Relaxed structures from a DFT study of these cases:
- Fe on In's site with added H near the interface of amorphous Al2O3 on bixbyite In2O3(001)
- Fe on In's site near the interface of amorphous Al2O3 on bixbyite In2O3(001)

They can include metastable forms and reference structures, such as a clean host or a free molecule. Learned potentials proposed many of the starting structures, and made any amorphous part.

A periodic cell (Al44FeHIn47O138, charge +1, net moment 5 μB), relaxed in HSE06:
231
Lattice="10.1571 0 0 0 10.1571 0 0 0 26.5713" pbc="T T T"
O 9.584 3.225 0.006
O 6.437 3.987 0.185
O 1.947 4.508 0.271
O 3.865 9.494 0.366
In 2.678 7.785 0.95
In 7.866 2.689 1.125
In 0.078 4.959 1.081
In 7.606 7.759 1.145
In 0.209 9.84 1.078
In 5.289 0.577 1.248
In 2.706 2.792 1.238
In 5.35 5.435 1.27
O 9.308 1.239 2.116
O 6.31 9.095 2.139
O 1.18 6.432 2.157
O 4.184 4.051 2.252
O 4 6.797 2.334
O 1.706 9.171 2.428
O 8.738 4.133 2.498
O 6.792 6.347 2.54
O 9.067 8.659 2.492
O 3.658 1.345 2.559
O 6.494 1.728 2.641
O 1.371 3.628 2.69
In 7.819 0.123 3.327
In 2.641 5.247 3.31
In 9.974 2.678 3.68
In 0.474 7.763 3.659
In 5.518 7.766 3.663
In 4.905 2.68 3.762
In 2.657 0.159 3.992
In 7.788 5.225 4.068
O 1.342 1.711 4.849
O 6.43 3.683 4.83
O 4.007 8.727 4.761
O 8.742 1.274 4.88
O 3.642 4.137 4.924
O 1.725 6.355 4.889
O 9.107 6.805 4.857
O 6.787 9.19 4.866
O 1.252 9.115 5.221
O 4.09 1.338 5.29
O 9.199 4.037 5.282
O 6.32 6.439 5.255
In 0.154 0.513 6.219
In 2.68 2.707 6.235
In 7.764 2.683 6.213
In 5.195 4.9 6.23
In 0.165 5.581 6.232
In 2.681 7.775 6.205
In 7.742 7.779 6.218
In 5.222 9.964 6.201
O 6.334 1.35 7.187
O 1.266 4.058 7.248
O 4.093 6.435 7.214
O 9.171 9.141 7.165
O 6.773 4.102 7.54
O 3.646 9.199 7.547
O 1.702 1.291 7.599
O 1.343 6.824 7.645
O 6.412 8.749 7.635
O 9.101 1.749 7.671
O 4.005 3.67 7.7
O 8.749 6.375 7.66
In 7.747 0.172 8.405
In 2.668 5.248 8.463
In 4.879 7.785 8.743
In 9.98 7.847 8.701
In 0.483 2.721 8.775
In 5.554 2.683 8.761
In 2.681 0.163 9.095
In 7.724 5.191 9.05
O 6.491 6.799 9.832
O 6.803 1.297 9.945
O 4.007 1.723 9.926
O 9.149 3.788 9.924
O 1.333 8.762 9.898
O 8.723 9.18 9.922
O 3.67 6.383 9.963
O 1.64 4.167 10.055
O 6.364 4.054 10.292
O 4.104 9.149 10.307
O 1.237 1.37 10.354
O 9.455 6.503 10.514
H 10.101 6.887 11.14
In 5.187 0.552 11.33
In 2.678 2.673 11.34
In 7.782 2.732 11.287
In 5.25 5.591 11.286
In 2.711 7.826 11.296
In 7.668 7.849 11.294
In 0.121 10.001 11.316
Fe 0.185 4.7 11.352
O 4.113 4.036 12.15
O 6.269 9.162 12.238
O 1.156 6.365 12.276
O 9.158 1.378 12.371
O 6.412 1.836 12.63
O 8.831 4.173 12.564
O 6.794 6.37 12.581
O 9.1 8.758 12.618
O 1.303 3.652 12.694
O 4.012 6.862 12.682
O 1.681 9.149 12.658
O 3.607 1.304 12.833
In 7.66 0.141 13.448
In 2.703 5.266 13.355
In 0.404 7.712 13.81
In 4.903 2.725 13.872
In 9.985 2.714 13.926
In 5.5 7.732 13.952
In 7.879 5.308 14.12
In 2.556 0.046 14.286
O 3.767 4.227 14.778
O 8.907 6.978 14.841
O 6.986 8.938 14.865
O 4.164 9.041 14.981
O 1.051 1.397 15.057
O 6.709 3.567 15.069
O 8.668 1.129 15.19
O 5.801 1.229 15.191
O 6.109 6.122 15.22
O 2.098 6.285 15.205
O 9.327 4.161 15.296
O 1.097 8.9 15.424
Al 7.241 2.001 15.789
Al 8.002 8.058 15.945
Al 4.776 0.129 16.085
Al 10.14 0.161 16.089
O 3.333 1.154 16.219
Al 6.041 4.737 16.257
Al 3.035 4.908 16.263
O 1.576 3.853 16.386
Al 1.915 2.082 16.718
Al 0.029 4.756 16.706
Al 1.653 7.273 16.667
O 9.135 9.053 16.91
O 4.623 4.088 17.09
O 0.089 6.486 17.171
O 7.06 7.587 17.347
O 7.467 4.868 17.388
O 0.641 1.063 17.518
O 7.289 2.059 17.55
O 2.835 6.106 17.605
O 5.57 9.89 17.578
O 1.454 8.479 18.014
O 9.757 3.919 18.297
O 2.452 2.779 18.439
Al 7.993 3.459 18.42
Al 7.596 6.314 18.403
Al 9.856 8.141 18.362
Al 4.173 3.205 18.549
Al 5.854 8.287 18.576
Al 6.499 0.811 18.719
O 4.136 7.976 18.949
Al 0.761 0.704 19.266
Al 1.096 3.586 19.337
Al 2.6 8.707 19.339
O 5.002 1.812 19.368
Al 3.341 6.208 19.381
O 6.217 6.596 19.399
O 8.905 6.954 19.444
O 4.289 4.569 19.641
O 6.817 9.406 19.59
O 9.737 9.542 19.595
O 6.931 3.913 19.719
O 2.459 0.259 19.75
O 7.711 1.45 20.031
O 0.302 2.194 20.153
O 1.882 4.887 20.22
O 2.113 7.324 20.295
Al 5.944 5.323 20.598
Al 8.237 9.837 20.654
Al 3.932 1.019 20.773
Al 6.491 2.575 20.918
O 4.288 6.263 21.206
Al 8.572 6.787 21.254
Al 3.695 4.247 21.407
O 3.099 2.484 21.5
Al 9.268 2.271 21.557
Al 1.672 6.166 21.632
O 5.535 1.236 21.732
O 7.312 5.682 21.735
O 5.451 3.953 21.783
O 7.902 8.377 21.794
O 3.742 9.505 21.775
O 9.184 0.541 22.008
O 10.062 6.122 21.994
O 7.763 2.951 22.105
Al 3.993 7.721 22.191
O 0.151 3.395 22.489
O 2.488 4.68 22.665
Al 1.829 2.868 22.808
O 2.408 7.354 22.861
O 1.502 0.985 22.953
Al 6.95 4.247 23.086
Al 2.945 0.007 23.207
Al 6.947 8.312 23.338
Al 0.012 0.093 23.403
Al 9.979 4.962 23.395
Al 5.735 1.204 23.478
O 5.23 7.738 23.482
O 0.127 8.592 23.967
O 6.905 10.037 23.981
O 4.117 0.934 24.13
O 6.169 2.743 24.174
O 8.45 4.7 24.162
O 6.139 5.396 24.184
O 7.96 7.417 24.444
Al 1.771 7.713 24.538
O 1.643 3.174 24.592
O 0.873 5.888 24.56
O 2.513 9.359 24.661
O 9.494 1.068 24.784
Al 4.839 6.36 24.898
Al 2.326 4.878 25.163
Al 7.513 5.84 25.239
O 4.107 4.596 25.297
Al 7.931 0.36 25.379
Al 9.466 7.802 25.404
O 3.146 6.824 25.466
Al 0.469 2.268 25.577
Al 5.265 3.279 25.582
Al 3.231 0.485 25.754
O 6.036 6.726 26.302
O 0.889 8.094 26.344
O 8.624 9.165 26.328
O 4.216 2.015 26.443
O 1.59 1.187 26.536
O 6.952 1.164 26.537
O 8.8 6.36 26.544

A periodic cell (Al44FeHIn47O138, net moment 4 μB), relaxed in HSE06:
231
Lattice="10.1571 0 0 0 10.1571 0 0 0 26.5713" pbc="T T T"
O 9.577 3.225 0
O 6.435 3.989 0.18
O 1.939 4.498 0.256
O 3.863 9.49 0.363
In 2.672 7.781 0.955
In 7.862 2.688 1.126
In 0.08 4.952 1.087
In 0.206 9.839 1.081
In 2.704 2.794 1.241
In 7.607 7.758 1.15
In 5.284 0.575 1.252
In 5.35 5.437 1.274
O 9.304 1.24 2.106
O 1.183 6.433 2.149
O 6.309 9.095 2.135
O 4.181 4.049 2.244
O 4 6.797 2.332
O 1.707 9.171 2.421
O 8.732 4.135 2.489
O 6.791 6.347 2.535
O 9.068 8.661 2.486
O 3.654 1.345 2.554
O 6.489 1.729 2.634
O 1.362 3.635 2.681
In 7.817 0.125 3.333
In 2.642 5.247 3.32
In 9.971 2.68 3.685
In 0.475 7.762 3.663
In 5.518 7.768 3.673
In 4.904 2.682 3.767
In 2.658 0.158 3.997
In 7.787 5.228 4.071
O 1.344 1.71 4.835
O 6.432 3.685 4.823
O 9.103 6.809 4.84
O 4.002 8.727 4.758
O 8.74 1.281 4.866
O 3.647 4.138 4.913
O 1.723 6.362 4.883
O 6.784 9.19 4.861
O 6.317 6.44 5.246
O 1.252 9.117 5.214
O 4.09 1.336 5.281
O 9.198 4.042 5.268
In 0.155 0.514 6.221
In 2.679 2.708 6.238
In 7.767 2.696 6.224
In 5.202 4.9 6.241
In 0.159 5.588 6.24
In 2.677 7.776 6.219
In 7.74 7.778 6.226
In 5.22 9.968 6.212
O 6.333 1.362 7.178
O 1.267 4.058 7.213
O 4.091 6.437 7.208
O 9.169 9.138 7.153
O 6.78 4.119 7.54
O 3.645 9.203 7.546
O 1.71 1.286 7.588
O 9.115 1.738 7.636
O 8.742 6.379 7.628
O 1.337 6.826 7.644
O 6.407 8.757 7.629
O 4.018 3.667 7.678
In 7.746 0.191 8.402
In 2.671 5.238 8.468
In 9.972 7.86 8.711
In 0.491 2.72 8.78
In 5.557 2.701 8.778
In 4.875 7.788 8.756
In 2.68 0.168 9.108
In 7.757 5.198 9.074
O 9.095 3.712 9.846
O 6.483 6.81 9.821
O 6.787 1.303 9.939
O 4.009 1.726 9.928
O 1.335 8.767 9.888
O 8.721 9.238 9.915
O 1.701 4.11 9.993
O 3.67 6.388 9.962
O 6.358 4.067 10.294
O 4.097 9.147 10.313
O 1.247 1.359 10.35
O 9.338 6.584 10.427
H 10.052 6.693 11.095
In 5.185 0.554 11.331
In 2.672 2.682 11.348
In 7.795 2.732 11.285
In 5.255 5.602 11.29
In 2.688 7.816 11.307
In 7.677 7.861 11.278
In 0.12 10.01 11.312
Fe 0.189 4.595 11.354
O 4.136 4.037 12.157
O 6.272 9.164 12.235
O 1.195 6.429 12.287
O 9.167 1.367 12.377
O 6.42 1.829 12.629
O 8.788 4.113 12.625
O 6.803 6.385 12.582
O 9.093 8.772 12.621
O 4.023 6.867 12.685
O 1.682 9.194 12.656
O 3.631 1.303 12.841
O 1.396 3.606 12.801
In 7.668 0.146 13.44
In 2.698 5.264 13.356
In 0.402 7.728 13.782
In 4.916 2.745 13.854
In 9.995 2.725 13.92
In 5.51 7.739 13.936
In 7.895 5.307 14.117
In 2.565 0.059 14.278
O 3.837 4.284 14.793
O 8.922 6.981 14.848
O 6.986 8.95 14.867
O 4.167 9.049 14.986
O 1.056 1.389 15.077
O 6.717 3.573 15.076
O 8.674 1.123 15.203
O 5.804 1.246 15.201
O 6.144 6.15 15.235
O 2.112 6.274 15.23
O 9.335 4.154 15.332
O 1.105 8.885 15.431
Al 7.252 2.008 15.787
Al 7.999 8.056 15.936
Al 4.782 0.138 16.083
Al 10.141 0.16 16.088
O 3.342 1.16 16.245
Al 6.027 4.744 16.236
Al 3.049 4.928 16.264
O 1.602 3.857 16.406
Al 1.915 2.078 16.718
Al 0.055 4.766 16.711
Al 1.657 7.296 16.651
O 9.137 9.048 16.911
O 4.63 4.095 17.108
O 0.103 6.496 17.19
O 7.452 4.877 17.391
O 7.062 7.605 17.356
O 0.638 1.063 17.526
O 7.301 2.062 17.557
O 2.85 6.122 17.619
O 5.572 9.899 17.584
O 1.457 8.491 18.018
O 9.762 3.932 18.308
Al 7.994 3.479 18.406
Al 7.585 6.32 18.398
Al 9.859 8.13 18.352
O 2.453 2.769 18.459
Al 4.171 3.205 18.549
Al 5.855 8.299 18.574
Al 6.509 0.817 18.717
O 4.142 7.992 18.969
Al 0.758 0.697 19.265
Al 1.095 3.58 19.342
Al 2.596 8.707 19.342
O 5.01 1.819 19.38
Al 3.365 6.222 19.379
O 6.209 6.596 19.401
O 8.897 6.95 19.445
O 4.289 4.569 19.646
O 6.817 9.41 19.596
O 9.738 9.532 19.601
O 6.938 3.908 19.723
O 2.457 0.257 19.762
O 7.716 1.444 20.049
O 0.299 2.186 20.156
O 1.884 4.867 20.247
O 2.115 7.316 20.293
Al 5.941 5.314 20.594
Al 8.239 9.831 20.654
Al 3.929 1.019 20.773
Al 6.483 2.57 20.916
O 4.285 6.263 21.21
Al 8.565 6.782 21.249
Al 3.68 4.247 21.404
Al 9.252 2.263 21.546
O 3.095 2.48 21.506
Al 1.669 6.162 21.63
O 5.528 1.232 21.737
O 7.307 5.678 21.735
O 5.443 3.95 21.783
O 7.898 8.371 21.795
O 3.739 9.502 21.78
O 9.18 0.535 22.013
O 10.056 6.12 21.992
O 7.752 2.945 22.111
Al 3.988 7.72 22.192
O 0.141 3.39 22.484
O 2.488 4.676 22.683
Al 1.819 2.863 22.805
O 2.402 7.352 22.86
O 1.498 0.98 22.954
Al 6.941 4.244 23.084
Al 2.942 0.006 23.208
Al 6.942 8.308 23.337
Al 0.009 0.09 23.404
Al 9.97 4.957 23.391
Al 5.731 1.202 23.48
O 5.225 7.737 23.483
O 0.121 8.588 23.966
O 6.901 10.034 23.982
O 4.114 0.929 24.133
O 6.162 2.741 24.176
O 8.442 4.698 24.16
O 6.133 5.395 24.182
O 7.954 7.412 24.443
Al 1.766 7.709 24.539
O 1.635 3.164 24.587
O 0.864 5.883 24.555
O 2.507 9.357 24.661
O 9.49 1.064 24.785
Al 4.833 6.356 24.898
Al 2.32 4.869 25.147
Al 7.506 5.836 25.241
O 4.102 4.592 25.293
Al 7.927 0.357 25.38
Al 9.46 7.797 25.404
O 3.141 6.821 25.461
Al 0.464 2.264 25.579
Al 5.26 3.277 25.584
Al 3.226 0.482 25.756
O 6.029 6.723 26.298
O 0.885 8.089 26.338
O 8.62 9.162 26.326
O 4.211 2.013 26.441
O 1.587 1.184 26.534
O 6.946 1.164 26.532
O 8.794 6.358 26.543

A periodic cell (Al44FeHIn47O138, net moment 4 μB), relaxed in HSE06:
231
Lattice="10.1571 0 0 0 10.1571 0 0 0 26.5713" pbc="T T T"
O 6.44 3.989 0.165
O 1.942 4.486 0.253
O 3.868 9.484 0.354
In 2.675 7.776 0.948
In 7.866 2.684 1.117
In 0.083 4.946 1.083
In 7.612 7.756 1.145
In 0.208 9.836 1.073
In 5.288 0.57 1.246
In 2.709 2.786 1.24
In 5.355 5.433 1.267
O 9.308 1.238 2.1
O 1.194 6.427 2.135
O 6.313 9.091 2.128
O 4.19 4.042 2.234
O 4.006 6.792 2.323
O 1.713 9.167 2.409
O 3.661 1.339 2.547
O 8.737 4.128 2.475
O 6.797 6.341 2.521
O 9.075 8.663 2.472
O 6.495 1.725 2.627
O 1.367 3.63 2.678
In 7.823 0.122 3.329
In 2.652 5.241 3.314
In 0.484 7.756 3.648
In 9.977 2.67 3.682
In 5.523 7.761 3.665
In 4.912 2.677 3.762
In 2.665 0.151 3.99
In 7.796 5.22 4.056
O 1.349 1.696 4.827
O 6.446 3.674 4.822
O 9.111 6.801 4.798
O 4.008 8.721 4.75
O 8.748 1.269 4.87
O 3.66 4.133 4.902
O 1.732 6.358 4.872
O 6.792 9.182 4.851
O 6.326 6.431 5.224
O 1.256 9.109 5.203
O 4.097 1.327 5.271
O 9.206 4.03 5.251
In 0.161 0.499 6.224
In 2.683 2.7 6.219
In 7.781 2.694 6.231
In 5.233 4.891 6.232
In 0.162 5.581 6.218
In 2.677 7.775 6.211
In 7.758 7.766 6.205
In 5.228 9.959 6.204
O 6.344 1.351 7.168
O 1.271 4.045 7.191
O 4.111 6.434 7.183
O 9.184 9.119 7.161
O 3.651 9.196 7.539
O 1.715 1.281 7.579
O 4.042 3.654 7.644
O 6.811 4.117 7.56
O 8.739 6.356 7.551
O 1.345 6.812 7.634
O 6.413 8.737 7.614
O 9.117 1.732 7.652
In 7.756 0.15 8.381
In 2.71 5.236 8.404
In 9.956 7.792 8.745
In 0.498 2.709 8.779
In 5.562 2.694 8.764
In 4.875 7.78 8.751
In 2.68 0.162 9.097
In 7.798 5.229 9.106
O 6.429 6.804 9.844
O 6.778 1.254 9.907
O 4.012 1.722 9.929
O 9.181 3.729 9.942
O 1.784 4.087 9.923
O 3.654 6.375 9.947
O 1.336 8.755 9.875
O 8.725 9.213 9.922
O 1.248 1.344 10.343
O 6.383 4.041 10.291
O 9.216 6.451 10.318
O 4.089 9.143 10.305
Fe 0.423 5.169 10.923
In 7.794 2.636 11.196
In 5.176 0.524 11.323
In 2.641 2.676 11.349
In 5.257 5.585 11.282
In 2.693 7.813 11.288
In 7.731 7.787 11.274
In 0.124 9.984 11.293
O 4.127 4.023 12.154
H 9.092 4.531 12.194
O 6.284 9.129 12.216
O 1.231 6.429 12.279
O 9.178 1.368 12.363
O 6.415 1.796 12.605
O 6.809 6.362 12.619
O 9.093 8.769 12.627
O 1.304 3.667 12.71
O 8.496 4.006 12.75
O 4.022 6.849 12.675
O 1.68 9.177 12.652
O 3.607 1.3 12.841
In 2.686 5.239 13.347
In 7.666 0.128 13.417
In 4.913 2.733 13.831
In 0.394 7.72 13.764
In 10.026 2.715 13.906
In 5.499 7.745 13.913
In 2.557 0.045 14.273
In 7.804 5.352 14.252
O 3.793 4.241 14.789
O 8.904 7.006 14.864
O 6.967 8.956 14.868
O 4.157 9.041 14.977
O 1.056 1.386 15.072
O 6.688 3.572 15.106
O 8.668 1.127 15.189
O 5.786 1.242 15.191
O 2.079 6.26 15.218
O 9.342 4.178 15.292
O 6.048 6.143 15.276
O 1.087 8.879 15.423
Al 7.236 1.995 15.781
Al 7.994 8.097 15.948
Al 4.773 0.128 16.077
Al 10.136 0.163 16.082
O 3.33 1.14 16.255
Al 5.976 4.726 16.272
Al 3.021 4.915 16.255
O 1.579 3.843 16.406
Al 1.637 7.289 16.642
Al 1.911 2.068 16.722
Al 0.042 4.764 16.7
O 9.131 9.068 16.922
O 4.583 4.072 17.115
O 0.082 6.492 17.186
O 7.432 4.87 17.385
O 7.065 7.604 17.353
O 0.628 1.06 17.521
O 7.286 2.05 17.55
O 2.826 6.112 17.606
O 5.568 9.887 17.574
O 1.448 8.483 18.012
O 9.74 3.925 18.292
Al 7.977 3.466 18.4
Al 7.588 6.317 18.392
Al 9.852 8.133 18.357
O 2.428 2.757 18.462
Al 4.143 3.185 18.561
Al 5.845 8.286 18.569
Al 6.495 0.805 18.713
O 4.131 7.976 18.956
Al 0.752 0.697 19.263
Al 1.073 3.582 19.332
Al 2.592 8.702 19.333
O 4.994 1.801 19.374
Al 3.329 6.202 19.372
O 6.205 6.585 19.387
O 8.893 6.949 19.444
O 4.271 4.556 19.647
O 6.806 9.399 19.593
O 9.731 9.532 19.601
O 6.92 3.898 19.715
O 2.449 0.25 19.758
O 7.702 1.435 20.039
O 0.285 2.187 20.15
O 1.858 4.883 20.215
O 2.108 7.32 20.294
Al 5.935 5.311 20.587
Al 8.228 9.828 20.651
Al 3.924 1.008 20.772
Al 6.481 2.563 20.913
O 4.281 6.254 21.206
Al 8.561 6.779 21.248
Al 3.69 4.241 21.409
Al 9.252 2.26 21.549
O 3.094 2.476 21.5
Al 1.66 6.159 21.625
O 5.525 1.227 21.733
O 7.303 5.672 21.724
O 5.444 3.944 21.78
O 7.892 8.368 21.791
O 3.736 9.496 21.774
O 9.173 0.531 22.008
O 10.05 6.115 21.991
O 7.751 2.943 22.102
Al 3.984 7.713 22.185
O 0.139 3.385 22.483
O 2.477 4.672 22.658
Al 1.817 2.858 22.797
O 1.495 0.973 22.942
O 2.399 7.346 22.857
Al 6.941 4.24 23.078
Al 2.939 10.156 23.203
Al 6.938 8.304 23.335
Al 0.007 0.084 23.397
Al 9.969 4.953 23.389
Al 5.729 1.196 23.477
O 5.221 7.733 23.476
O 0.119 8.582 23.957
O 6.899 10.03 23.977
O 4.11 0.924 24.125
O 6.162 2.736 24.168
O 8.439 4.693 24.155
O 6.132 5.393 24.171
O 7.953 7.407 24.435
Al 1.764 7.704 24.537
O 1.64 3.159 24.578
O 0.867 5.874 24.55
O 2.505 9.352 24.656
O 9.492 1.06 24.777
Al 4.832 6.351 24.891
Al 2.32 4.864 25.148
Al 7.502 5.831 25.238
O 4.101 4.585 25.277
Al 7.928 0.355 25.373
Al 9.458 7.793 25.398
O 3.14 6.814 25.457
Al 0.468 2.26 25.572
Al 5.26 3.273 25.576
Al 3.228 0.478 25.751
O 6.028 6.718 26.288
O 0.885 8.083 26.328
O 8.62 9.159 26.316
O 4.214 2.009 26.434
O 1.589 1.179 26.526
O 6.947 1.163 26.524
O 8.795 6.354 26.535
O 9.579 3.222 26.56

A periodic cell (Al44FeHIn47O138, charge +2, net moment 4 μB), relaxed in HSE06:
231
Lattice="10.1571 0 0 0 10.1571 0 0 0 26.5713" pbc="T T T"
O 9.654 3.191 0.015
O 6.664 4.08 0.116
O 2.099 4.521 0.151
O 3.874 9.349 0.351
In 0.188 4.931 1.006
In 2.615 7.734 1.008
In 0.205 9.799 1.084
In 7.948 2.697 1.184
In 2.753 2.775 1.181
In 5.32 5.399 1.191
In 7.628 7.713 1.182
In 5.248 0.49 1.31
O 9.313 1.216 2.105
O 1.197 6.401 2.141
O 6.329 9.067 2.144
O 4.245 3.987 2.211
O 3.994 6.742 2.315
O 1.698 9.137 2.437
O 8.813 4.139 2.503
O 6.766 6.295 2.516
O 9.081 8.633 2.494
O 3.658 1.305 2.563
O 6.513 1.698 2.607
O 1.409 3.613 2.607
In 7.838 0.106 3.35
In 2.674 5.209 3.31
In 10.019 2.686 3.683
In 0.484 7.732 3.679
In 5.524 7.72 3.668
In 4.929 2.651 3.762
In 2.663 0.14 4.009
In 7.805 5.207 4.056
O 4.018 8.701 4.745
O 1.365 1.713 4.839
O 6.453 3.661 4.817
O 8.77 1.272 4.868
O 3.666 4.115 4.9
O 1.739 6.334 4.873
O 9.114 6.79 4.853
O 6.796 9.167 4.858
O 6.339 6.418 5.244
O 1.264 9.105 5.223
O 4.106 1.321 5.285
O 9.224 4.027 5.277
In 0.169 0.509 6.226
In 2.701 2.697 6.243
In 7.785 2.677 6.215
In 5.215 4.886 6.229
In 0.176 5.57 6.242
In 2.697 7.76 6.208
In 7.755 7.766 6.225
In 5.238 9.95 6.204
O 6.351 1.344 7.178
O 1.288 4.051 7.247
O 4.11 6.425 7.207
O 9.182 9.136 7.159
O 6.793 4.099 7.535
O 3.658 9.193 7.539
O 1.716 1.287 7.592
O 1.355 6.818 7.638
O 6.425 8.74 7.63
O 9.12 1.746 7.668
O 4.026 3.666 7.686
O 8.763 6.37 7.657
In 7.759 0.169 8.407
In 2.685 5.246 8.468
In 4.89 7.785 8.746
In 9.994 7.848 8.703
In 0.494 2.724 8.781
In 5.572 2.683 8.762
In 2.694 0.166 9.095
In 7.733 5.196 9.055
O 6.504 6.805 9.833
O 6.818 1.305 9.939
O 4.016 1.736 9.925
O 9.162 3.798 9.929
O 1.344 8.768 9.893
O 8.735 9.182 9.921
O 3.683 6.389 9.964
O 1.652 4.175 10.056
O 1.249 1.377 10.349
O 6.371 4.062 10.292
O 4.114 9.158 10.301
O 9.469 6.51 10.513
H 10.108 6.902 11.141
In 5.195 0.565 11.325
In 2.683 2.687 11.341
In 7.798 2.746 11.288
In 5.265 5.605 11.293
In 2.717 7.839 11.296
In 7.675 7.858 11.299
In 0.128 10.012 11.314
Fe 0.198 4.717 11.36
O 4.118 4.056 12.159
O 6.274 9.177 12.232
O 1.166 6.383 12.28
O 9.174 1.396 12.372
O 6.419 1.854 12.616
O 8.847 4.19 12.581
O 6.804 6.384 12.59
O 9.107 8.77 12.62
O 1.32 3.674 12.706
O 4.019 6.884 12.685
O 1.687 9.17 12.654
O 3.607 1.334 12.838
In 7.67 0.166 13.434
In 2.711 5.291 13.367
In 4.913 2.77 13.846
In 0.413 7.73 13.815
In 9.988 2.748 13.938
In 5.491 7.767 13.952
In 7.895 5.334 14.137
In 2.538 0.088 14.279
O 3.832 4.311 14.799
O 6.978 8.973 14.849
O 8.921 6.999 14.868
O 6.72 3.607 15.048
O 4.154 9.101 14.985
O 1.054 1.443 15.082
O 8.667 1.158 15.186
O 5.794 1.295 15.174
O 6.122 6.172 15.237
O 2.079 6.321 15.208
O 9.35 4.187 15.339
O 1.093 8.943 15.418
Al 7.247 2.042 15.781
Al 7.984 8.088 15.926
Al 4.757 0.213 16.063
Al 10.131 0.196 16.095
Al 6.008 4.753 16.228
O 3.324 1.219 16.272
Al 3.067 4.974 16.277
O 1.613 3.918 16.433
Al 0.053 4.793 16.749
Al 1.685 7.336 16.661
Al 1.896 2.133 16.756
O 9.114 9.076 16.898
O 4.62 4.115 17.13
O 0.144 6.523 17.228
O 7.026 7.643 17.336
O 7.45 4.893 17.366
O 0.602 1.113 17.535
O 7.304 2.116 17.544
O 5.615 9.994 17.522
O 2.997 6.246 17.57
O 1.412 8.56 17.979
Al 9.815 8.134 18.325
Al 7.991 3.515 18.424
O 9.766 3.976 18.365
Al 7.445 6.323 18.378
O 2.402 2.826 18.512
Al 5.851 8.435 18.475
Al 4.127 3.246 18.581
Al 6.503 0.883 18.703
O 4.159 8.211 18.93
O 5.942 6.525 19.24
Al 0.708 0.72 19.274
Al 3.748 6.418 19.287
Al 2.552 8.757 19.283
O 4.98 1.85 19.376
O 8.752 6.963 19.421
Al 1.068 3.588 19.463
O 6.809 9.443 19.563
O 9.71 9.527 19.605
O 6.886 3.96 19.707
O 4.175 4.599 19.697
O 2.403 0.28 19.765
O 7.68 1.48 20.021
O 2.166 7.251 20.107
O 0.246 2.184 20.206
O 1.788 4.716 20.627
Al 5.864 5.309 20.605
Al 8.208 9.88 20.639
Al 3.897 1.019 20.762
Al 6.464 2.589 20.9
O 4.345 6.356 21.188
Al 8.462 6.815 21.226
Al 1.512 6.306 21.438
O 3.053 2.427 21.528
Al 3.581 4.22 21.477
Al 9.268 2.299 21.631
O 5.52 1.22 21.713
O 7.181 5.76 21.743
O 5.398 3.942 21.78
O 7.869 8.415 21.782
O 3.7 9.496 21.766
O 9.953 6.152 21.944
O 9.125 0.561 22.035
O 7.749 3.024 22.067
Al 3.951 7.74 22.176
O 0.17 3.389 22.602
O 2.313 7.307 22.728
Al 1.861 2.798 22.914
O 1.456 0.92 22.984
Al 6.823 4.225 23.087
O 2.778 4.459 23.062
Al 2.909 10.13 23.203
Al 6.969 8.335 23.331
Al 10.114 0.055 23.407
Al 5.695 1.163 23.448
Al 9.873 4.976 23.372
O 5.225 7.82 23.467
O 0.065 8.546 23.962
O 6.889 10.032 23.997
O 4.096 0.867 24.144
O 6.183 2.691 24.133
O 8.315 4.718 24.126
O 5.913 5.323 24.275
O 0.84 5.817 24.49
O 7.867 7.351 24.462
Al 1.72 7.589 24.473
O 2.54 9.216 24.617
O 1.701 2.999 24.686
O 9.469 1.031 24.805
Al 2.441 4.772 24.934
Al 4.914 6.663 24.851
O 3.186 6.624 25.225
Al 7.425 5.728 25.341
Al 7.89 0.389 25.392
Al 9.399 7.768 25.401
Al 0.487 2.164 25.606
O 4.284 4.316 25.57
Al 5.556 2.962 25.745
Al 3.225 0.353 25.754
O 6.013 6.785 26.31
O 0.886 8 26.305
O 8.575 9.173 26.338
O 6.862 1.348 26.429
O 4.264 1.861 26.495
O 8.785 6.33 26.543
O 1.599 1.056 26.552
